Relaxed structures: Pnma Ca3SiO(100) on F-43m BeS(110)

1 cell of Ca3SiO(100) on 4 of BeS(110), with [001] along [1-10]; the film is strained by +3.8% and +3.4% in the plane and −1.3% along its normal. The learned potential PET-MAD placed the film on the substrate, for up to three pairs of terminations. DFT then relaxed up to 6 Å on each side of the interface, with the rest of the substrate held and the rest of the film rigid, and the same atoms of each slab alone.

The strained slab of Pnma Ca3SiO(100) alone (42 Ca, 14 O and 14 Si atoms), relaxed in r2SCAN+rVV10:
70
Lattice="6.8798 0 0 0 9.7294 0 0 0 35.84" pbc="T T F"
Ca 3.435 2.434 6.911
Ca 3.437 7.348 6.912
O 5.385 2.439 8.147
O 5.385 7.342 8.148
Ca 5.707 0.025 8.196
Si 2.359 4.891 8.237
Si 2.306 0.026 8.261
Ca 5.501 4.889 8.252
Ca 0.618 2.548 9.438
Ca 0.619 7.233 9.437
Ca 4.049 2.344 9.98
Ca 4.05 7.438 9.982
Ca 1.875 0.026 11.403
Si 5.616 0.026 11.419
O 2.13 2.454 11.39
Ca 2.306 4.891 11.393
Si 5.603 4.89 11.373
O 2.129 7.327 11.391
Ca 0.345 2.659 12.958
Ca 0.342 7.122 12.957
Ca 3.786 2.256 13.056
Ca 3.782 7.527 13.06
Ca 5.834 0.026 14.647
O 5.556 2.458 14.645
Si 2.119 4.89 14.628
Ca 5.281 4.891 14.646
O 5.559 7.323 14.646
Si 2.115 0.025 14.661
Ca 0.449 2.661 16.233
Ca 0.453 7.121 16.229
Ca 3.889 2.258 16.331
Ca 3.893 7.524 16.333
Ca 1.841 0.026 17.918
Si 5.559 0.026 17.936
O 2.119 2.458 17.919
Ca 2.394 4.891 17.922
Si 5.555 4.889 17.9
O 2.116 7.323 17.918
Ca 0.345 2.659 19.505
Ca 0.342 7.122 19.504
Ca 3.786 2.256 19.603
Ca 3.782 7.527 19.607
Si 2.115 0.025 21.208
Ca 5.834 0.026 21.194
O 5.556 2.458 21.192
Si 2.119 4.89 21.175
Ca 5.281 4.891 21.193
O 5.559 7.323 21.193
Ca 0.449 2.661 22.779
Ca 0.453 7.121 22.776
Ca 3.889 2.258 22.878
Ca 3.893 7.524 22.88
Si 5.522 0.027 24.434
O 2.105 2.461 24.437
Ca 2.41 4.892 24.43
Si 5.509 4.891 24.381
O 2.104 7.321 24.436
Ca 1.898 0.026 24.45
Ca 0.195 2.633 25.838
Ca 0.194 7.145 25.838
Ca 3.595 2.331 26.402
Ca 3.594 7.452 26.406
Ca 5.672 0.028 27.535
Si 1.934 4.894 27.542
Si 1.869 0.033 27.602
Ca 5.346 4.891 27.648
O 5.708 2.491 27.671
O 5.708 7.293 27.671
Ca 0.763 2.498 28.917
Ca 0.761 7.289 28.916

The interface (44 Be, 42 Ca, 14 O, 44 S and 14 Si atoms), relaxed in r2SCAN+rVV10:
158
Lattice="6.8798 0 0 0 9.7294 0 0 0 56" pbc="T T F"
S 1.717 3.59 7.234
S 5.157 3.59 7.234
S 1.717 8.455 7.234
S 5.157 8.455 7.234
Be 3.438 4.526 7.725
Be 6.877 4.526 7.725
Be 3.438 9.39 7.725
Be 6.877 9.39 7.725
S 0.002 1.22 9.041
S 3.441 1.22 9.041
Be 1.722 2.434 8.984
Be 5.162 2.434 8.984
S 0.002 6.085 9.041
S 3.441 6.085 9.041
Be 1.722 7.299 8.984
Be 5.162 7.299 8.984
S 1.72 3.641 10.74
S 5.16 3.641 10.74
S 1.72 8.506 10.74
S 5.16 8.506 10.74
Be 0.001 4.861 10.77
Be 3.441 4.861 10.77
Be 0.001 9.726 10.77
Be 3.441 9.726 10.77
S 0 1.216 12.463
S 3.44 1.216 12.463
Be 1.72 2.432 12.463
Be 5.16 2.432 12.463
S 0 6.081 12.463
S 3.44 6.081 12.463
Be 1.72 7.297 12.463
Be 5.16 7.297 12.463
Be 0 0 14.183
Be 3.44 0 14.183
S 1.72 3.649 14.183
S 5.16 3.649 14.183
Be 0 4.865 14.183
Be 3.44 4.865 14.183
S 1.72 8.513 14.183
S 5.16 8.513 14.183
S 0 1.216 15.903
S 3.44 1.216 15.903
Be 1.72 2.432 15.903
Be 5.16 2.432 15.903
S 0 6.081 15.903
S 3.44 6.081 15.903
Be 1.72 7.297 15.903
Be 5.16 7.297 15.903
Be 0 0 17.623
Be 3.44 0 17.623
S 1.72 3.649 17.623
S 5.16 3.649 17.623
Be 0 4.865 17.623
Be 3.44 4.865 17.623
S 1.72 8.513 17.623
S 5.16 8.513 17.623
S 0 1.216 19.343
S 3.44 1.216 19.343
Be 1.72 2.432 19.343
Be 5.16 2.432 19.343
S 0 6.081 19.343
S 3.44 6.081 19.343
Be 1.72 7.297 19.343
Be 5.16 7.297 19.343
S 1.719 3.648 21.043
Be 3.448 4.855 21.041
S 1.719 8.517 21.042
Be 3.449 9.722 21.044
Be 6.876 0.005 21.082
S 5.165 3.636 21.072
Be 6.876 4.867 21.075
S 5.166 8.504 21.069
S 0.004 1.214 22.843
S 3.446 1.224 22.77
Be 1.705 2.422 22.75
Be 5.179 2.445 22.823
S 0.004 6.088 22.823
S 3.445 6.098 22.76
Be 1.706 7.298 22.752
Be 5.179 7.321 22.822
Be 3.398 4.608 24.136
Be 3.402 9.466 24.162
S 1.741 3.544 24.462
S 5.16 3.706 24.547
Be 0.094 4.78 24.465
S 1.741 8.404 24.473
Be 0.102 9.651 24.524
S 5.167 8.561 24.551
Ca 6.83 2.544 26.485
Ca 6.824 7.365 26.48
Ca 4.732 0.06 27.708
Ca 4.568 4.917 27.651
Si 1.014 0.128 27.757
O 4.818 2.491 27.779
Si 1.044 4.986 27.802
O 4.818 7.329 27.776
Ca 2.805 2.423 29.058
Ca 2.802 7.433 29.052
Ca 6.191 2.589 29.514
Ca 6.187 7.241 29.515
Ca 1.027 0.071 30.962
Si 4.567 0.066 30.955
O 1.177 2.509 30.98
Ca 1.438 4.937 30.993
Si 4.559 4.928 30.974
O 1.175 7.376 30.979
Ca 6.305 2.707 32.545
Ca 6.302 7.17 32.544
Ca 2.866 2.303 32.643
Ca 2.862 7.574 32.647
Si 1.195 0.072 34.248
Ca 4.914 0.074 34.234
O 4.636 2.506 34.232
Si 1.199 4.938 34.215
Ca 4.361 4.938 34.233
O 4.639 7.37 34.233
Ca 6.409 2.709 35.819
Ca 6.413 7.168 35.816
Ca 2.969 2.305 35.917
Ca 2.972 7.571 35.92
Ca 0.921 0.074 37.505
Si 4.639 0.073 37.523
O 1.198 2.505 37.506
Ca 1.474 4.939 37.509
Si 4.635 4.937 37.487
O 1.196 7.371 37.505
Ca 6.305 2.707 39.092
Ca 6.302 7.17 39.091
Ca 2.866 2.303 39.19
Ca 2.862 7.574 39.194
Si 1.195 0.072 40.795
Ca 4.914 0.074 40.781
O 4.636 2.506 40.779
Si 1.199 4.938 40.762
Ca 4.361 4.938 40.78
O 4.639 7.37 40.78
Ca 6.409 2.709 42.366
Ca 6.413 7.168 42.363
Ca 2.969 2.305 42.464
Ca 2.972 7.571 42.467
Ca 0.9 0.073 44.009
Si 4.689 0.077 44.009
O 1.221 2.505 44.02
Ca 1.432 4.939 44.041
Si 4.685 4.94 44.02
O 1.221 7.372 44.02
Ca 3.075 2.305 45.486
Ca 3.077 7.564 45.487
Ca 6.543 2.641 45.926
Ca 6.544 7.233 45.928
Si 1.34 0.077 47.133
Si 1.416 4.939 47.181
Ca 4.509 4.938 47.159
Ca 4.868 0.074 47.293
O 4.442 2.473 47.295
O 4.444 7.403 47.295
Ca 2.495 2.477 48.524
Ca 2.497 7.409 48.525

The strained slab of Pnma Ca3SiO(100) alone (42 Ca, 14 O and 14 Si atoms), relaxed in r2SCAN+rVV10:
70
Lattice="6.8798 0 0 0 9.7294 0 0 0 35.84" pbc="T T F"
Ca 0.01 2.42 6.888
Ca 0.012 7.24 6.888
O 4.926 2.417 8.117
Ca 4.561 4.83 8.145
O 4.927 7.243 8.117
Si 1.072 9.694 8.235
Ca 4.798 9.693 8.227
Si 1.133 4.83 8.251
Ca 2.834 2.3 9.489
Ca 2.835 7.359 9.492
Ca 6.276 2.532 9.924
Ca 6.276 7.126 9.924
O 1.26 2.4 11.393
Ca 1.537 4.83 11.41
Si 4.66 4.829 11.383
O 1.26 7.259 11.394
Ca 1.09 9.694 11.385
Si 4.661 9.694 11.371
Ca 6.394 2.598 12.959
Ca 6.391 7.061 12.958
Ca 2.955 2.194 13.057
Ca 2.951 7.465 13.062
O 4.725 2.397 14.646
Si 1.288 4.829 14.629
Ca 4.45 4.83 14.647
O 4.728 7.261 14.647
Ca 5.003 9.694 14.648
Si 1.284 9.693 14.662
Ca 6.498 2.6 16.234
Ca 6.502 7.06 16.23
Ca 3.058 2.196 16.332
Ca 3.062 7.463 16.334
O 1.288 2.397 17.92
Ca 1.563 4.83 17.923
Si 4.724 4.828 17.901
O 1.285 7.262 17.92
Ca 1.01 9.694 17.919
Si 4.728 9.694 17.937
Ca 6.394 2.598 19.506
Ca 6.391 7.061 19.505
Ca 2.955 2.194 19.604
Ca 2.951 7.465 19.609
O 4.725 2.397 21.193
Si 1.288 4.829 21.176
Ca 4.45 4.83 21.194
O 4.728 7.261 21.194
Si 1.284 9.693 21.209
Ca 5.003 9.694 21.195
Ca 6.498 2.6 22.78
Ca 6.502 7.06 22.777
Ca 3.058 2.196 22.879
Ca 3.062 7.463 22.881
O 1.31 2.396 24.435
Si 4.775 4.831 24.435
O 1.31 7.263 24.435
Ca 0.989 9.693 24.423
Si 4.779 9.697 24.424
Ca 1.521 4.83 24.455
Ca 3.164 2.196 25.9
Ca 3.166 7.456 25.901
Ca 6.632 2.532 26.34
Ca 6.633 7.125 26.342
Si 1.429 9.698 27.548
Si 1.506 4.83 27.596
Ca 4.598 4.829 27.573
O 4.532 2.364 27.709
O 4.533 7.294 27.709
Ca 4.957 9.695 27.708
Ca 2.584 2.369 28.938
Ca 2.587 7.3 28.939

The interface (44 Be, 42 Ca, 14 O, 44 S and 14 Si atoms), relaxed in r2SCAN+rVV10:
158
Lattice="6.8798 0 0 0 9.7294 0 0 0 56" pbc="T T F"
S 1.717 3.59 7.172
S 5.157 3.59 7.172
S 1.717 8.455 7.172
S 5.157 8.455 7.172
Be 3.438 4.526 7.663
Be 6.877 4.526 7.663
Be 3.438 9.39 7.663
Be 6.877 9.39 7.663
Be 1.722 2.434 8.922
Be 5.162 2.434 8.922
Be 1.722 7.299 8.922
Be 5.162 7.299 8.922
S 0.002 1.22 8.98
S 3.441 1.22 8.98
S 0.002 6.085 8.98
S 3.441 6.085 8.98
S 1.72 3.641 10.678
S 5.16 3.641 10.678
Be 0.001 4.861 10.708
Be 3.441 4.861 10.708
S 1.72 8.506 10.678
S 5.16 8.506 10.678
Be 0.001 9.726 10.708
Be 3.441 9.726 10.708
S 0 1.216 12.401
S 3.44 1.216 12.401
Be 1.72 2.432 12.401
Be 5.16 2.432 12.401
S 0 6.081 12.401
S 3.44 6.081 12.401
Be 1.72 7.297 12.401
Be 5.16 7.297 12.401
Be 0 0 14.121
Be 3.44 0 14.121
S 1.72 3.649 14.121
S 5.16 3.649 14.121
Be 0 4.865 14.121
Be 3.44 4.865 14.121
S 1.72 8.513 14.121
S 5.16 8.513 14.121
S 0 1.216 15.841
S 3.44 1.216 15.841
Be 1.72 2.432 15.841
Be 5.16 2.432 15.841
S 0 6.081 15.841
S 3.44 6.081 15.841
Be 1.72 7.297 15.841
Be 5.16 7.297 15.841
Be 0 0 17.561
Be 3.44 0 17.561
S 1.72 3.649 17.561
S 5.16 3.649 17.561
Be 0 4.865 17.561
Be 3.44 4.865 17.561
S 1.72 8.513 17.561
S 5.16 8.513 17.561
S 0 1.216 19.281
S 3.44 1.216 19.281
Be 1.72 2.432 19.281
Be 5.16 2.432 19.281
S 0 6.081 19.281
S 3.44 6.081 19.281
Be 1.72 7.297 19.281
Be 5.16 7.297 19.281
S 1.725 3.648 20.982
S 5.154 3.637 21.023
Be 3.45 4.865 20.987
Be 6.87 4.859 21.015
S 1.713 8.511 20.982
S 5.163 8.5 21.024
Be 3.447 9.722 21.013
Be 6.868 9.728 20.986
S 6.865 1.247 22.705
Be 1.735 2.406 22.681
S 3.45 6.11 22.71
Be 1.7 7.269 22.682
S 3.452 1.191 22.774
Be 5.133 2.459 22.794
S 6.863 6.053 22.781
Be 5.183 7.323 22.797
Be 3.393 4.662 24.127
Be 0.041 9.532 24.122
S 1.705 3.573 24.361
Be 0.002 4.672 24.374
S 1.73 8.443 24.358
Be 3.434 9.539 24.36
S 5.097 3.642 24.582
S 5.217 8.515 24.582
Ca 2.957 2.647 26.648
Ca 0.467 7.519 26.631
Ca 5.204 0.194 27.827
Ca 5.067 5.074 27.823
Si 1.715 5.125 27.949
Si 1.704 0.25 27.959
O 4.908 2.628 27.961
O 5.382 7.497 27.952
Ca 0.077 2.72 29.215
Ca 3.358 7.585 29.278
Ca 3.572 2.509 29.731
Ca 6.753 7.373 29.681
Ca 1.486 0.203 31.149
Si 5.112 5.046 31.135
Si 5.156 0.165 31.156
O 1.693 2.628 31.174
Ca 1.912 5.062 31.154
O 1.693 7.495 31.176
Ca 6.804 2.827 32.725
Ca 6.807 7.29 32.726
Ca 3.364 2.423 32.828
Ca 3.368 7.694 32.824
Si 1.697 0.196 34.429
Ca 5.416 0.194 34.415
O 5.141 2.627 34.413
Si 1.701 5.06 34.395
Ca 4.863 5.059 34.414
O 5.138 7.491 34.413
Ca 0.035 2.829 35.997
Ca 0.031 7.288 36
Ca 3.475 2.426 36.101
Ca 3.471 7.692 36.098
Ca 1.423 0.194 37.685
Si 5.141 0.194 37.703
O 1.698 2.626 37.686
Ca 1.976 5.059 37.69
Si 5.138 5.061 37.668
O 1.701 7.492 37.687
Ca 6.804 2.827 39.272
Ca 6.807 7.29 39.273
Ca 3.364 2.423 39.375
Ca 3.368 7.694 39.371
Si 1.701 5.06 40.942
Si 1.697 0.196 40.976
Ca 5.416 0.194 40.962
O 5.141 2.627 40.96
Ca 4.863 5.059 40.961
O 5.138 7.491 40.959
Ca 0.035 2.829 42.544
Ca 0.031 7.288 42.547
Ca 3.475 2.426 42.648
Ca 3.471 7.692 42.645
Ca 1.42 0.192 44.203
Si 5.133 0.222 44.228
O 1.705 2.625 44.192
Ca 1.982 5.047 44.211
Si 5.146 5.11 44.2
O 1.7 7.49 44.189
Ca 6.725 2.811 45.632
Ca 3.495 7.691 45.682
Ca 3.291 2.447 46.13
Ca 0.069 7.313 46.053
Si 1.733 5 47.346
Si 1.629 0.13 47.351
Ca 5.32 0.149 47.444
Ca 4.955 5.039 47.432
O 5.439 2.608 47.491
O 4.792 7.47 47.514
Ca 0.541 2.625 48.673
Ca 2.802 7.475 48.694

The strained slab of Pnma Ca3SiO(100) alone (42 Ca, 14 O and 14 Si atoms), relaxed in r2SCAN+rVV10:
70
Lattice="6.8798 0 0 0 9.7294 0 0 0 35.84" pbc="T T F"
Ca 2.831 2.583 6.92
Ca 0.577 7.456 6.896
O 4.814 2.613 8.107
O 5.465 7.48 8.086
Si 1.647 0.192 8.242
Ca 5.274 0.178 8.164
Si 1.752 5.067 8.235
Ca 4.977 5.061 8.154
Ca 0.074 2.743 9.478
Ca 3.33 7.605 9.546
Ca 6.758 7.317 9.907
Ca 3.542 2.462 9.959
Si 5.119 0.129 11.381
Ca 1.442 0.175 11.39
O 1.674 2.599 11.404
Ca 1.927 5.033 11.398
Si 5.126 5.011 11.358
O 1.686 7.465 11.406
Ca 6.789 2.796 12.96
Ca 6.792 7.259 12.961
Ca 3.349 2.392 13.063
Ca 3.353 7.663 13.059
Ca 5.401 0.163 14.65
O 5.126 2.595 14.649
Si 1.686 5.028 14.63
Ca 4.848 5.028 14.649
O 5.123 7.46 14.648
Si 1.683 0.164 14.664
Ca 0.02 2.797 16.232
Ca 0.017 7.257 16.235
Ca 3.46 2.394 16.336
Ca 3.457 7.66 16.333
Ca 1.408 0.163 17.921
Si 5.126 0.163 17.938
O 1.683 2.595 17.921
Ca 1.961 5.027 17.925
Si 5.123 5.029 17.903
O 1.686 7.461 17.922
Ca 6.789 2.796 19.507
Ca 6.792 7.259 19.508
Ca 3.349 2.392 19.61
Ca 3.353 7.663 19.606
Si 1.683 0.164 21.211
Ca 5.401 0.163 21.197
O 5.126 2.595 21.195
Si 1.686 5.028 21.177
Ca 4.848 5.028 21.196
O 5.123 7.46 21.195
Ca 0.02 2.797 22.779
Ca 0.017 7.257 22.782
Ca 3.46 2.394 22.883
Ca 3.457 7.66 22.88
Ca 1.405 0.161 24.438
O 1.69 2.594 24.427
Ca 1.967 5.016 24.446
Si 5.131 5.079 24.435
O 1.685 7.459 24.424
Si 5.118 0.19 24.463
Ca 6.711 2.779 25.867
Ca 3.48 7.659 25.918
Ca 0.054 7.281 26.288
Ca 3.276 2.416 26.365
Si 1.614 0.099 27.586
Si 1.718 4.969 27.581
Ca 5.305 0.117 27.679
O 5.424 2.577 27.726
Ca 4.94 5.007 27.667
O 4.777 7.438 27.749
Ca 0.526 2.594 28.909
Ca 2.787 7.444 28.929
